Relaxed crystal structures

CsAg3MgTe3 (Pmm2), relaxed in r2SCAN+rVV10:
{"group": "Pmm2", "cell": {"a": 4.581, "b": 4.601, "c": 11.327}, "sites": [["Cs", "1a", 0, 0, 0], ["Te", "1a", 0, 0, 0.507], ["Te", "1d", 0.5, 0.5, 0.2081], ["Te", "1d", 0.5, 0.5, 0.8199], ["Mg", "1b", 0, 0.5, 0.3565], ["Ag", "1c", 0.5, 0, 0.3533], ["Ag", "1b", 0, 0.5, 0.6834], ["Ag", "1c", 0.5, 0, 0.6816]]}

TlAg2AuTe2 (C2/m), relaxed in r2SCAN+rVV10:
{"group": "C2/m", "cell": {"a": 17.549, "b": 4.489, "c": 8.818, "beta": 114.45}, "sites": [["Tl", "4i", 0.8688, 0, 0.9436], ["Au", "4i", 0.0845, 0, 0.4133], ["Ag", "4i", 0.5902, 0, 0.627], ["Ag", "4i", 0.6966, 0, 0.4555], ["Te", "4i", 0.4824, 0, 0.779], ["Te", "4i", 0.2114, 0, 0.7378]]}

Cs2Ag3Te2F (C2/m), relaxed in r2SCAN+rVV10:
{"group": "C2/m", "cell": {"a": 17.028, "b": 4.626, "c": 14.965, "beta": 126.82}, "sites": [["Cs", "4i", 0.935, 0, 0.8313], ["Cs", "4i", 0.251, 0, 0.8983], ["Ag", "4i", 0.0293, 0, 0.4223], ["Ag", "4i", 0.6041, 0, 0.5924], ["Ag", "4i", 0.6786, 0, 0.4661], ["Te", "4i", 0.5299, 0, 0.7132], ["Te", "4i", 0.2211, 0, 0.627], ["F", "4i", 0.8691, 0, 0.9739]]}

TlAg2AuTe2 (C2/m), relaxed in r2SCAN+rVV10:
{"group": "C2/m", "cell": {"a": 17.445, "b": 4.393, "c": 8.573, "beta": 109.83}, "sites": [["Tl", "4i", 0.8879, 0, 0.9772], ["Ag", "4i", 0.078, 0, 0.4708], ["Au", "4i", 0.6183, 0, 0.7165], ["Ag", "4i", 0.6956, 0, 0.4797], ["Te", "4i", 0.4721, 0, 0.7504], ["Te", "4i", 0.2282, 0, 0.7579]]}
